Relaxed surfaces of Ga3Zr8Ge11TeAs (Amm2)

Miller indices refer to the conventional cell with roughly a = 3.8 Å, b = 3.8 Å, c = 61.8 Å. A slab's termination, or an adsorbate's site, needn't be the most stable one. Unless it was free, the lattice is the bulk crystal's, which may come from another functional.

A (001) slab (1 As, 3 Ga, 11 Ge, 1 Te and 8 Zr atoms), relaxed in r2SCAN with the first 16 atoms held:
24
Lattice="3.7811 0 0 0 3.8074 0 0 0 44.0904" pbc="T T F"
Zr 0 0 12.781
Ge 1.891 1.904 13.56
Ge 0 1.904 15.445
Zr 1.891 0 15.842
Ga 0 0 18.146
Ga 1.891 1.904 18.133
Zr 0 1.904 20.414
Ge 1.891 0 20.883
Ge 0 0 22.771
Zr 1.891 1.904 23.448
Ge 1.891 0 25.672
Ga 0 1.904 25.659
Zr 0 0 27.915
Ge 1.891 1.904 28.496
Ge 0 1.904 30.302
Zr 1.891 0 31.068
As 0 0 7.617
Zr 1.891 1.904 8.379
Ge 1.891 0 10.614
Ge 0 1.904 10.601
Ge 0 0 33.271
Ge 1.891 1.904 33.268
Zr 0 1.904 35.418
Te 1.891 0 36.742

A (117) slab (5 As, 15 Ga, 55 Ge, 5 Te and 40 Zr atoms), relaxed in r2SCAN with the first 42 atoms held:
120
Lattice="5.3659 0 0 1.2763 32.5973 0 0 0 27.7517" pbc="T T F"
As 5.478 15.069 11.634
Ge 4.108 29.044 11.636
Ge 2.813 6.24 11.78
Zr 2.795 15.918 11.89
Zr 5.496 6.973 12
Ga 2.776 26.037 12.132
Ga 5.459 26.024 12.128
Zr 4.164 3.567 12.377
Ge 1.481 4.124 12.544
Ge 4.127 23.064 12.638
Zr 1.444 23.444 12.753
Ga 0.149 1.02 13.012
Ge 2.832 1.033 13.015
Zr 5.478 20.126 13.155
Zr 2.813 11.136 13.253
Ge 2.795 20.872 13.38
Ge 2.776 30.466 13.464
Te 5.496 12.261 13.591
Zr 5.459 31.114 13.659
Ge 1.463 17.631 13.806
Ge 4.146 17.649 13.811
Ge 1.481 8.683 13.916
Ge 4.164 8.692 13.919
Zr 4.127 27.823 14.07
As 2.813 14.296 14.204
Ge 1.444 28.271 14.205
Ge 5.515 5.467 14.349
Zr 5.496 15.145 14.459
Zr 2.832 6.2 14.57
Ga 2.795 25.251 14.697
Ga 5.478 25.264 14.701
Zr 1.5 2.794 14.946
Ge 4.183 3.351 15.113
Ge 1.463 22.291 15.207
Zr 4.146 22.671 15.322
Ga 2.851 0.247 15.581
Ge 0.168 0.26 15.584
Zr 2.813 19.353 15.725
Zr 5.515 10.364 15.822
Ge 5.496 20.1 15.949
Ge 5.478 29.693 16.033
Te 2.832 11.488 16.16
Ge 4.094 24.205 7.267
Zr 1.384 24.791 7.714
Ge 2.452 2.254 8.042
Te 5.487 13.702 8.014
Ge 2.735 22.258 8.013
Ge 2.701 32.035 8.069
Ga 5.014 2.881 8.232
Zr 5.412 21.64 8.223
Zr 2.806 12.71 8.329
Zr 4.122 0.065 8.599
Ge 1.399 19.071 8.622
Ge 4.134 19.069 8.621
Ge 1.506 10.227 8.749
Ge 4.146 10.215 8.784
Ge 1.316 30.045 8.94
As 2.794 15.774 9.045
Zr 3.987 29.518 9.034
Ge 5.56 6.993 9.104
Zr 5.471 16.502 9.445
Ga 2.722 26.799 9.444
Zr 2.853 7.734 9.504
Ga 5.384 26.809 9.459
Ge 4.117 5.038 9.635
Zr 1.463 4.365 9.816
Ge 1.421 23.711 10.081
Zr 4.076 24.164 10.144
Ge 0.129 1.761 10.504
Ga 2.804 1.834 10.53
Zr 2.766 20.89 10.594
Zr 5.497 11.988 10.663
Ge 5.446 21.583 10.856
Ge 5.408 31.26 10.939
Te 2.809 13.083 11.064
Zr 2.712 31.873 11.052
Ge 1.443 18.412 11.196
Ge 4.12 18.4 11.183
Ge 1.477 9.496 11.294
Ge 4.169 9.501 11.311
Zr 1.405 28.63 11.468
Zr 2.804 30.296 16.234
Ge 1.448 16.885 16.405
Ge 4.164 16.866 16.406
Ge 1.512 7.879 16.532
Ge 4.187 7.881 16.523
As 5.501 13.497 16.654
Zr 1.48 27.046 16.728
Ge 4.132 27.533 16.777
Ge 2.87 4.731 16.87
Zr 2.812 14.421 16.882
Zr 5.55 5.362 17.125
Ga 2.81 24.52 17.148
Ga 5.448 24.499 17.147
Zr 4.257 2.041 17.528
Ge 1.547 2.639 17.638
Zr 1.519 21.916 17.924
Ge 4.211 21.295 18.097
Ga 1.477 32.085 18.137
Zr 5.474 18.661 18.21
Zr 2.856 9.532 18.342
Ge 4.162 31.997 18.358
Ge 2.765 19.365 18.671
Zr 5.486 29.45 18.665
Ge 2.806 28.907 18.842
Te 5.538 10.62 19
Ge 1.45 16.202 18.996
Ge 4.097 16.188 19.014
Ge 1.563 7.1 19.116
Ge 4.191 7.111 19.073
Zr 5.528 13.653 19.202
Zr 4.124 26.3 19.153
Ga 3.986 23.507 19.406
Zr 2.937 4.559 19.491
As 2.862 13.507 19.549
Ga 1.369 24.403 19.46
Ge 0.259 3.932 19.715
Ge 1.401 26.98 19.692
Zr 1.619 1.369 19.924
Ge 4.274 1.969 20.416

A (108) slab (4 As, 12 Ga, 44 Ge, 4 Te and 32 Zr atoms), relaxed in r2SCAN with the first 36 atoms held:
96
Lattice="3.8074 0 0 1.9037 34.6865 0 0 0 28.0241" pbc="T T F"
Ga 3.807 29.749 11.494
Ge 1.904 21.29 11.597
Zr 1.904 9.164 12.024
Zr 3.807 0.658 12.104
Zr 3.807 13.901 12.218
Zr 3.807 26.851 12.19
Zr 1.904 18.493 12.342
Zr 1.904 5.502 12.35
Zr 1.904 31.79 12.483
Zr 3.807 23.272 12.557
Ge 3.807 11.135 12.979
Ge 1.904 2.659 13.074
Ga 1.904 28.912 13.189
Ge 3.807 20.482 13.306
Ge 3.807 7.651 13.392
Ge 3.807 33.911 13.51
As 3.807 16.871 13.657
Ge 1.904 25.669 13.719
Ge 3.807 5.201 14.305
Te 1.904 14.134 14.432
Ge 3.807 31.387 14.388
Ge 1.904 23.149 14.598
Ge 1.904 10.319 14.684
Ga 3.807 1.823 14.77
Ga 3.807 28.1 14.897
Ge 1.904 19.641 15
Zr 1.904 7.515 15.427
Zr 1.904 33.696 15.507
Zr 3.807 12.252 15.621
Zr 3.807 25.202 15.593
Zr 1.904 16.844 15.745
Zr 1.904 3.853 15.753
Zr 1.904 30.141 15.886
Zr 3.807 21.623 15.96
Ge 3.807 9.486 16.382
Ge 1.904 1.011 16.477
Te 1.904 17.526 7.285
Ge 3.807 9.048 7.574
Ge 1.904 0.507 7.68
Ge 1.904 26.572 7.846
Ge 1.904 13.609 7.866
Ga 3.807 5.248 8.129
Ge 1.904 22.649 8.124
Ga 3.807 31.435 8.49
Zr 3.807 2.301 8.707
Zr 1.904 10.887 8.668
Zr 3.807 15.811 8.747
Zr 3.807 28.353 8.746
Zr 1.904 7.331 8.92
Zr 1.904 33.56 9.012
Zr 1.904 19.914 9.11
Zr 3.807 24.837 9.124
Ge 1.904 4.252 9.515
Ge 3.807 12.925 9.463
Ga 1.904 30.306 9.706
Ge 3.807 22.056 9.759
Ge 3.807 9.283 10.023
Ge 1.904 0.867 10.147
As 3.807 18.391 10.26
Ge 1.904 27.157 10.288
Ge 3.807 6.831 10.85
Te 1.904 15.785 11.002
Ge 3.807 33.078 10.957
Ge 1.904 24.705 11.139
Ge 1.904 11.979 11.293
Ga 3.807 3.491 11.372
Ga 1.904 27.29 16.584
Ge 3.807 18.833 16.692
Ge 3.807 6.065 16.834
Ge 3.807 32.335 16.975
As 3.807 15.212 17.052
Ge 1.904 23.97 17.145
Ge 3.807 3.659 17.71
Te 1.904 12.464 17.844
Ge 3.807 29.856 17.799
Ge 1.904 21.514 17.956
Ga 3.807 0.239 18.196
Ge 1.904 8.625 18.241
Ga 3.807 26.678 18.362
Ge 1.904 17.956 18.513
Zr 1.904 5.822 18.834
Zr 3.807 10.629 18.98
Zr 1.904 32.08 18.969
Zr 1.904 15.136 19.065
Zr 3.807 23.431 19.064
Zr 1.904 2.274 19.175
Zr 3.807 19.945 19.335
Zr 1.904 28.607 19.334
Ga 1.904 25.577 19.617
Ge 3.807 34.245 19.812
Ge 3.807 7.951 19.865
Ge 3.807 17.248 20.119
Ge 3.807 4.093 20.152
As 3.807 13.252 20.156
Ge 3.807 30.368 20.256
Ge 1.904 21.773 20.417

A (117) slab (5 As, 15 Ga, 55 Ge, 5 Te and 40 Zr atoms), relaxed in r2SCAN with the first 52 atoms held:
120
Lattice="5.3659 0 0 1.2763 32.5973 0 0 0 28.733" pbc="T T F"
Ge 1.388 20.722 11.747
Ge 4.071 20.74 11.752
Ge 1.407 11.775 11.857
Ge 4.09 11.784 11.86
Zr 4.052 30.914 12.011
As 2.739 17.388 12.145
Ge 1.369 31.362 12.146
Ge 5.44 8.558 12.29
Zr 5.422 18.236 12.4
Zr 2.757 9.291 12.511
Ga 2.72 28.343 12.638
Ga 5.403 28.356 12.642
Zr 1.425 5.885 12.887
Ge 4.108 6.442 13.054
Ge 1.388 25.382 13.149
Zr 4.071 25.762 13.263
Ga 2.776 3.339 13.522
Ge 5.459 3.351 13.526
Zr 2.739 22.445 13.666
Zr 5.44 13.455 13.763
Ge 5.422 23.191 13.89
Ge 4.127 0.187 13.974
Te 2.757 14.58 14.102
Zr 1.444 0.836 14.17
Ge 4.09 19.949 14.316
Ge 1.407 19.967 14.321
Ge 1.425 11.011 14.429
Ge 4.108 11.002 14.426
Zr 1.388 30.141 14.58
As 5.44 16.615 14.714
Ge 4.071 30.59 14.715
Ge 2.776 7.785 14.859
Zr 2.757 17.464 14.969
Zr 5.459 8.518 15.08
Ga 2.739 27.583 15.211
Ga 5.422 27.57 15.207
Zr 4.127 5.112 15.456
Ge 1.444 5.669 15.624
Ge 4.09 24.609 15.718
Zr 1.407 24.99 15.832
Ga 0.112 2.566 16.091
Ge 2.795 2.579 16.095
Zr 5.44 21.672 16.235
Zr 2.776 12.682 16.332
Ge 2.757 22.418 16.459
Ge 2.739 32.011 16.544
Zr 4.146 0.063 16.739
Te 5.459 13.807 16.671
Ge 1.425 19.176 16.885
Ge 4.108 19.194 16.891
Ge 1.444 10.229 16.995
Ge 4.127 10.238 16.998
Ge 1.422 26.498 7.646
Ga 1.426 29.086 7.9
Ga 4.145 30.025 7.908
Zr 4.055 27.228 8.195
Ge 5.338 24.617 8.53
Te 2.731 15.974 8.595
Ge 4.191 1.654 8.705
Zr 2.665 24.001 8.693
Zr 5.413 14.847 8.824
Ge 4.048 21.423 9.138
Zr 1.496 2.205 9.188
Ge 1.39 21.416 9.15
Ge 4.062 32.236 9.24
Ge 1.375 12.46 9.296
Ge 4.101 12.464 9.295
Zr 1.374 31.643 9.43
As 5.409 18.514 9.524
Ge 2.765 9.216 9.586
Zr 5.434 10.026 10.029
Zr 2.726 18.874 9.979
Ga 5.397 29.047 10.191
Ga 2.759 29.059 10.191
Ge 1.303 7.328 10.283
Zr 4.005 6.717 10.443
Ge 4.063 25.999 10.553
Zr 1.354 26.511 10.608
Ge 2.759 4.156 10.814
Ga 5.433 4.112 10.957
Zr 5.389 23.194 11.129
Zr 2.74 14.258 11.181
Ge 2.697 23.891 11.342
Ge 1.439 0.929 11.472
Te 5.422 15.389 11.528
Zr 4.108 1.569 11.582
As 2.764 15.82 17.166
Zr 4.131 29.429 17.181
Ge 1.439 29.823 17.253
Ge 5.485 7.047 17.382
Zr 5.446 16.737 17.395
Zr 2.8 7.69 17.603
Ga 2.793 26.794 17.833
Ga 5.458 26.788 17.976
Zr 1.466 4.367 18.084
Ge 4.121 4.978 18.198
Zr 4.142 24.16 18.318
Ge 1.467 23.63 18.447
Ge 0.097 1.819 18.558
Ga 2.791 1.856 18.586
Zr 2.741 20.945 18.723
Zr 5.469 11.854 18.843
Ge 5.416 21.71 19.187
Ge 5.507 31.225 19.321
Zr 2.839 31.922 19.282
Ge 1.438 9.422 19.546
Te 2.782 12.926 19.508
Ge 1.392 18.5 19.479
Ge 4.115 18.511 19.472
Ge 4.161 9.439 19.601
Zr 1.496 28.729 19.631
Zr 2.776 15.955 19.712
Zr 5.509 6.875 20.021
Ge 4.167 29.182 20.032
As 5.462 15.809 20.068
Ge 2.849 6.275 20.18
Zr 4.051 3.572 20.522
Ge 3.255 0.902 20.952
Ga 0.999 1.935 20.985
Ge 1.359 4.481 21.114

A (115) slab (4 As, 12 Ga, 44 Ge, 4 Te and 32 Zr atoms), relaxed in r2SCAN with the first 37 atoms held:
96
Lattice="5.3659 0 0 -1.388 31.928 0 0 0 25.3208" pbc="T T F"
Zr 0.093 9.824 10.782
Zr 0.075 23.028 10.875
Ge 2.757 23.79 11.039
Zr -1.276 30.773 11.167
Ge 1.407 31.231 11.265
Zr 4.127 6.46 11.431
Ge 1.444 7.028 11.553
Zr 2.776 14.075 11.695
Ge 1.425 20.593 11.724
Ge 4.108 20.611 11.728
Te 0.093 15.224 11.942
Ga 0.075 28.274 12.002
Ga 2.757 28.26 11.999
Ga 0.112 3.972 12.269
Ge 2.795 3.985 12.271
As 2.776 17.301 12.389
Ge 1.444 11.683 12.554
Ge 4.127 11.692 12.555
Zr 0.093 18.168 12.575
Ge 1.425 25.351 12.746
Zr 4.108 25.739 12.829
Ge 1.463 0.867 12.974
Zr 4.146 1.529 13.116
Ge 0.112 8.512 13.244
Zr 2.795 9.26 13.405
Zr 2.776 22.464 13.498
Ge 0.093 23.226 13.662
Zr 1.425 30.209 13.79
Ge -1.258 30.667 13.888
Zr 1.463 5.896 14.054
Ge 4.146 6.465 14.176
Zr 0.112 13.512 14.318
Ge 4.127 20.029 14.347
Ge 1.444 20.048 14.351
Te 2.795 14.66 14.565
Ga 0.093 27.697 14.622
Ga 2.776 27.71 14.625
Ge 1.413 26.067 7.279
Ge 1.499 1.952 7.589
Zr 4.071 26.689 7.689
Ge 0.087 9.552 7.873
Zr 4.187 2.53 8.029
Ge 0.051 24.196 8.192
Zr 2.738 10.267 8.382
Zr 2.733 23.6 8.439
Ge -1.257 31.923 8.445
Ge 4.02 7.688 8.713
Zr 1.403 31.449 8.66
Zr 1.333 7.102 8.931
Te 2.767 15.657 8.927
Ge 4.077 21.046 9.121
Ge 1.42 21.037 9.156
Ga 0.047 28.832 9.221
Zr 0.083 14.632 9.255
Ga 2.728 28.799 9.301
Ge 0.092 4.583 9.448
Ga 2.751 4.545 9.59
As 0.091 17.883 9.753
Ge 1.428 12.272 9.855
Ge 4.111 12.257 9.87
Zr 2.77 18.571 10.105
Ge 4.098 25.839 10.15
Zr 1.389 26.246 10.162
Ge 4.126 1.442 10.433
Zr 1.411 2.053 10.492
Ge 2.796 9.029 10.7
Ge 0.11 3.4 14.803
Ga 2.794 3.424 14.859
As 0.1 16.677 14.889
Zr 2.78 17.63 15.049
Ge 1.468 11.109 15.13
Ge 4.133 11.103 15.172
Zr 1.463 25.156 15.486
Zr 1.55 0.938 15.732
Ge 4.2 0.19 15.846
Ge 4.16 24.727 15.805
Zr 0.151 8.572 15.975
Zr 0.08 21.99 16.015
Ge 2.857 8.057 16.237
Ge 2.762 22.739 16.409
Zr -1.242 29.621 16.376
Zr 4.047 5.334 16.624
Ge 1.409 30.045 16.691
Zr 2.803 12.836 16.889
Ge 4.081 19.602 16.941
Ge 1.366 6.154 17.001
Ge 1.447 19.591 16.966
Ga -0.08 27.028 17.086
Ga 2.609 27.28 17.144
Ge 3.198 2.661 17.292
Ga 0.881 3.582 17.285
Zr 0.113 17.051 17.408
Te 0.119 13.995 17.478
Ge 1.445 10.481 17.613
Ge 4.134 10.419 17.669
As 2.803 16.927 17.77

A (115) slab (4 As, 12 Ga, 44 Ge, 4 Te and 32 Zr atoms), relaxed in r2SCAN with the first 37 atoms held:
96
Lattice="5.3659 0 0 -1.388 31.928 0 0 0 25.3499" pbc="T T F"
Ga 0.037 6.227 10.696
Ge 2.72 6.24 10.699
As 2.702 19.556 10.816
Ge 1.369 13.938 10.981
Ge 4.052 13.947 10.983
Zr 0.019 20.422 11.002
Ge 1.351 27.605 11.174
Zr 4.034 27.993 11.257
Ge 1.388 3.122 11.401
Zr 4.071 3.784 11.544
Ge 0.037 10.766 11.672
Zr 2.72 11.515 11.833
Zr 2.702 24.719 11.926
Ge 0.019 25.481 12.089
Zr 2.739 0.536 12.218
Ge 0.056 0.994 12.316
Zr 1.388 8.15 12.482
Ge 4.071 8.719 12.604
Zr 0.037 15.766 12.746
Ge 1.369 22.302 12.778
Ge 4.052 22.284 12.774
Te 2.72 16.914 12.993
Ga 0.019 29.951 13.05
Ga 2.702 29.964 13.053
Ge 0.056 5.676 13.322
Ga 2.739 5.663 13.319
As 0.037 18.992 13.439
Ge 1.388 13.383 13.606
Ge 4.071 13.374 13.604
Zr 2.72 19.859 13.625
Ge 4.052 27.041 13.797
Zr 1.369 27.43 13.88
Ge 4.09 2.558 14.024
Zr 1.407 3.22 14.167
Ge 2.739 10.203 14.295
Zr 0.056 10.951 14.456
Zr 0.037 24.155 14.549
Te 2.68 17.813 7.348
Ge 1.518 23.477 7.619
Zr 0.003 16.706 7.708
Ge 4.248 23.016 7.805
As -0.017 20.527 8.022
Ge -0.253 6.56 8.19
Ga 3.882 30.39 8.239
Ga 1.091 31.314 8.185
Ga 2.337 7.082 8.306
Ge 4.114 27.788 8.307
Ge 1.369 14.398 8.4
Ge 4.082 14.38 8.359
Zr 2.677 20.826 8.546
Ge 4.048 3.679 8.582
Zr 1.36 28.543 8.712
Zr 1.352 4.317 8.981
Ge 2.772 11.271 8.951
Ge 2.621 25.99 9.193
Ge 2.649 1.702 9.348
Zr 0.061 12.004 9.297
Zr -0.042 25.236 9.311
Zr -0.028 1.123 9.583
Ge 1.357 9.324 9.579
Zr 4.07 8.748 9.857
Zr 2.708 16.353 10.097
Ge 1.369 22.85 10.136
Te 0.023 17.516 10.342
Ge 4.045 22.876 10.308
Ga -0.02 30.489 10.543
Ga 2.631 30.502 10.549
Ge 2.71 24.927 14.628
Zr 0.099 0.027 14.871
Ge 2.756 0.452 14.897
Zr 4.125 7.621 15.111
Ge 1.413 8.194 15.173
Zr 2.735 15.158 15.315
Ge 1.375 21.758 15.409
Ge 4.021 21.705 15.53
Ga 2.738 29.419 15.71
Ga 0.032 29.384 15.837
Te 0.051 16.25 15.9
Ga 0.074 5.141 15.954
Zr 0.037 19.281 15.959
Ge 2.756 5.073 16.173
Ge 1.435 12.82 16.238
Ge 4.06 12.811 16.206
As 2.732 19.091 16.347
Zr 4.099 26.776 16.41
Ge 1.413 26.278 16.612
Zr 4.077 2.567 16.653
Ge 1.384 2.05 16.876
Zr 2.809 10.285 16.891
Zr 2.726 23.711 16.971
Ge 0.13 9.68 17.147
Zr 1.382 31.489 17.356
Ge 0.024 24.393 17.472
Zr 1.486 7.154 17.575
Ge 0.073 0.103 17.763
Ge 4.142 7.795 18.019

A (113) slab (4 As, 12 Ga, 44 Ge, 4 Te and 32 Zr atoms), relaxed in r2SCAN with the first 36 atoms held:
96
Lattice="5.3659 0 0 1.3135 31.4739 0 0 0 25.4173" pbc="T T F"
Zr 1.388 8.84 10.819
Ge 4.071 9.416 10.893
As 5.403 19.724 10.869
Zr 2.72 20.603 10.982
Zr 2.739 1.23 11.19
Ge 5.422 1.694 11.25
Ge 1.388 14.148 11.503
Ge 4.071 14.139 11.502
Zr 5.403 24.961 11.544
Ge 2.72 25.734 11.644
Ga 2.739 6.431 11.861
Ge 5.422 6.444 11.862
Ga 2.72 30.269 12.229
Ga 5.403 30.282 12.23
Ge 2.739 11.036 12.454
Zr 5.422 11.795 12.552
Ge 1.388 22.605 12.593
Ge 4.071 22.624 12.596
Ge 4.09 3.395 12.822
Zr 1.407 4.067 12.908
Zr 2.739 16.108 13.108
Ge 1.388 27.431 13.215
Te 5.422 17.273 13.258
Zr 4.071 27.825 13.266
Zr 4.09 8.497 13.479
As 2.739 19.381 13.53
Ge 1.407 9.073 13.554
Zr 5.422 20.259 13.643
Zr 0.075 0.887 13.851
Ge 2.757 1.351 13.911
Ge 1.407 13.796 14.163
Ge 4.09 13.805 14.164
Zr 2.739 24.618 14.205
Ge 5.422 25.391 14.305
Ge 2.757 6.101 14.523
Ga 5.44 6.088 14.521
Ge 4.116 4.064 7.364
Te 5.398 17.704 7.436
Ge 1.358 27.763 7.695
Zr 1.439 4.646 7.762
Zr 2.713 16.88 8.019
Ge 1.36 9.935 8.134
Zr 4.011 28.398 8.071
As 2.72 19.917 8.19
Zr 4.014 9.206 8.306
Ge 2.755 2.172 8.384
Zr 5.407 1.708 8.634
Zr 5.402 20.622 8.55
Ge 5.365 25.958 8.734
Ge 1.387 14.489 8.895
Ge 4.052 14.47 8.921
Ge 2.695 6.803 8.989
Zr 2.668 25.385 9.042
Ga 5.361 6.768 9.194
Ge 5.354 11.445 9.543
Ga 2.676 30.604 9.513
Ga 5.377 30.615 9.458
Ge 1.37 22.95 9.838
Zr 2.669 12.096 9.895
Ge 4.049 22.939 9.871
Ge 1.392 3.762 10.247
Zr 4.046 4.36 10.261
Zr 5.41 16.525 10.427
Ge 4.052 27.702 10.585
Zr 1.34 28.126 10.57
Te 2.728 17.666 10.67
Ga 2.744 29.947 14.763
Ga 5.385 29.924 14.769
Ge 5.402 10.632 15.018
Ge 1.362 22.354 15.142
Zr 2.744 11.37 15.154
Ge 4.057 22.276 15.237
Zr 4.18 3.697 15.591
Zr 5.448 15.714 15.722
Ge 1.499 3.191 15.833
Zr 1.427 27.496 15.948
Zr 2.754 19.88 16.093
Zr 1.413 8.18 16.157
Te 2.772 16.82 16.179
Ge 4.123 26.909 16.262
Zr 2.772 0.577 16.428
As 5.447 19.369 16.474
Ge 4.094 8.57 16.595
Ge 5.408 1.325 16.767
Ge 1.421 13.4 16.754
Ge 4.115 13.409 16.791
Zr 5.383 24.274 16.761
Ga 2.605 5.624 17.036
Ge 5.324 5.924 17.078
Ge 2.675 25.064 17.074
Ga 1.315 30.232 17.053
Ga 3.919 29.323 17.172
Ge 1.085 21.614 17.541
Zr 5.41 10.987 17.597
Ge 2.725 10.262 17.846
Ge 3.808 22.149 17.818

A (113) slab (4 As, 12 Ga, 44 Ge, 4 Te and 32 Zr atoms), relaxed in r2SCAN with the first 38 atoms held:
96
Lattice="5.3659 0 0 1.3135 31.4739 0 0 0 25.4196" pbc="T T F"
Zr 2.702 16.794 10.815
Ge 1.351 28.118 10.922
Te 5.385 17.959 10.965
Zr 4.034 28.511 10.973
Zr 4.052 9.183 11.186
As 2.702 20.067 11.237
Ge 1.369 9.76 11.26
Zr 5.385 20.946 11.35
Zr 5.403 1.573 11.557
Ge 2.72 2.037 11.617
Ge 1.369 14.482 11.869
Ge 4.052 14.491 11.87
Zr 2.702 25.304 11.912
Ge 5.385 26.077 12.011
Ge 2.72 6.787 12.23
Ga 5.403 6.774 12.228
Ga 2.702 30.625 12.598
Ga 5.385 30.612 12.596
Ge 5.403 11.379 12.822
Zr 2.72 12.138 12.92
Ge 4.052 22.948 12.961
Ge 1.369 22.967 12.963
Ge 1.388 3.738 13.189
Zr 4.071 4.41 13.276
Zr 5.403 16.451 13.476
Te 2.72 17.616 13.626
Ge 4.052 27.775 13.583
Zr 1.369 28.168 13.634
Zr 1.388 8.84 13.847
Ge 4.071 9.416 13.921
As 5.403 19.724 13.897
Zr 2.72 20.603 14.011
Zr 2.739 1.23 14.218
Ge 5.422 1.694 14.278
Ge 1.388 14.148 14.531
Ge 4.071 14.139 14.53
Zr 5.403 24.961 14.573
Ge 2.72 25.734 14.672
Ge 5.363 11.955 7.393
Ge 1.427 4.382 7.733
Ge 1.594 23.793 7.725
Zr 2.652 12.693 7.828
Te 2.653 18.095 7.946
Ge 4.342 23.202 7.954
Zr 4.111 4.99 8.124
Ge 4.044 28.089 8.088
Ge 3.938 10.155 8.366
Zr 5.342 17.025 8.372
As 5.344 20.745 8.391
Zr 1.331 28.735 8.407
Zr 1.251 9.601 8.642
Ge 5.424 2.503 8.745
Zr 2.673 21.159 8.88
Zr 2.718 2.044 8.999
Ge 4.02 14.773 9.137
Ge 2.647 26.294 9.091
Ge 1.334 14.785 9.163
Zr 5.335 25.606 9.284
Ge 5.379 7.142 9.378
Ga 2.672 7.122 9.506
Ga 2.687 30.955 9.844
Ga 5.363 30.954 9.862
Ge 2.703 11.668 10.246
Zr 5.354 12.42 10.286
Ge 1.377 23.284 10.29
Ge 4.047 23.332 10.458
Ge 4.053 4.1 10.611
Zr 1.339 4.712 10.621
Ge 5.402 6.414 14.801
Ga 2.721 6.445 14.856
Ga 2.764 30.307 15.184
Ga 5.446 30.272 15.173
Zr 5.442 11.673 15.537
Ge 1.374 22.638 15.634
Ge 4.012 22.601 15.776
Zr 1.481 4.044 15.936
Ge 2.782 11.192 15.853
Ge 4.126 3.298 16.117
Zr 2.739 15.989 16.103
Zr 4.081 27.81 16.312
Zr 5.404 20.217 16.387
Zr 3.969 8.501 16.453
Te 5.422 17.173 16.592
Ge 1.404 27.367 16.642
Zr 0.077 0.855 16.823
Ge 1.288 9.349 16.755
As 2.739 20.075 16.796
Ge 2.723 1.33 17.129
Ge 4.064 13.649 17.073
Ge 1.386 13.692 17.054
Zr 2.71 24.74 17.075
Ge 3.12 5.897 17.344
Ga 0.801 6.809 17.259
Ge 5.391 25.437 17.466
Ga 2.461 29.764 17.684
Ga 5.121 30.161 17.734

A (111) slab (4 As, 12 Ga, 44 Ge, 4 Te and 32 Zr atoms), relaxed in r2SCAN with the first 36 atoms held:
96
Lattice="5.3659 0 0 -1.3508 31.2444 0 0 0 25.5349" pbc="T T F"
Ga 0.019 31.067 10.779
Ga 2.702 31.081 10.779
Ge 4.052 4.457 10.978
Zr 1.369 5.134 11.007
Zr 4.052 9.596 11.199
Ge 1.369 10.177 11.224
Ge 1.369 14.934 11.428
Ge 4.052 14.943 11.428
Ge 1.369 23.481 11.795
Ge 4.052 23.462 11.794
Ge 4.052 28.324 12.003
Zr 1.369 28.721 12.02
Zr 0.037 2.045 12.217
Ge 2.72 2.513 12.237
Ga 0.037 7.285 12.442
Ge 2.72 7.298 12.442
Ge 0.037 11.924 12.641
Zr 2.72 12.688 12.674
Zr 0.037 17.032 12.861
Te 2.72 18.206 12.911
As 0.037 20.329 13.002
Zr 2.72 21.215 13.041
Zr 0.037 25.605 13.229
Ge 2.72 26.384 13.263
Ga 0.037 30.966 13.46
Ga 2.72 30.952 13.459
Ge 1.388 4.342 13.658
Zr 4.071 5.018 13.687
Zr 1.388 9.481 13.879
Ge 4.071 10.062 13.904
Ge 1.388 14.828 14.109
Ge 4.071 14.819 14.108
Ge 1.388 23.347 14.475
Ge 4.071 23.366 14.476
Ge 1.388 28.209 14.684
Zr 4.071 28.606 14.701
Te 2.693 18.159 7.09
Zr 0.009 17.375 7.729
As 0.012 20.393 7.722
Ge 2.706 26.662 7.825
Zr 2.692 21.117 8.066
Zr 0.032 25.912 8.144
Ge 1.418 4.483 8.184
Ga 0.086 31.115 8.21
Ga 2.778 31.238 8.22
Ge 4.027 10.473 8.426
Zr 4.113 5.119 8.472
Zr 1.315 9.752 8.659
Ge 1.343 15.039 8.827
Ge 4.054 15.057 8.8
Ge 1.341 28.526 8.863
Ge 0.035 2.523 9.12
Ge 1.348 23.545 9.11
Ge 4.023 23.553 9.115
Zr 4.026 28.814 9.297
Zr 2.712 2.184 9.501
Ge 0.01 7.421 9.527
Ge 2.648 12.086 9.706
Ga 2.693 7.404 9.769
Zr -0.035 12.759 10.001
Zr 2.705 17.214 10.16
Te 0.022 18.357 10.309
Zr 0.018 21.298 10.449
As 2.706 20.312 10.457
Zr 2.701 25.736 10.583
Ge 0.034 26.56 10.667
Zr 2.747 1.981 14.925
Ge 0.047 2.472 14.877
Ge 0.046 7.217 15.043
Ga 2.73 7.176 15.076
Ge 2.696 11.747 15.23
Zr 0.039 12.489 15.301
Zr 2.743 16.866 15.498
Zr 0.058 21.022 15.522
Te 0.066 17.986 15.864
As 2.753 20.497 15.882
Zr 2.773 25.486 15.874
Ge 0.089 26.131 16.183
Ga 0.105 30.842 16.169
Ga 2.799 30.841 16.227
Zr 1.462 4.914 16.354
Zr 4.064 9.4 16.566
Ge 4.136 4.432 16.676
Ge 4.079 14.649 16.726
Ge 1.41 14.659 16.764
Ge 3.733 22.822 16.931
Ge 1.379 9.83 16.966
Ge 1.108 23.448 17.037
Zr 1.403 28.417 17.264
Zr 0.111 1.953 17.431
Ge 4.059 27.722 17.482
Ga -0.116 6.946 17.587
Ge 2.599 7.244 17.643
Ge 2.78 2.597 17.738
Zr 2.7 12.314 17.769
Ge 0.016 11.618 18.08
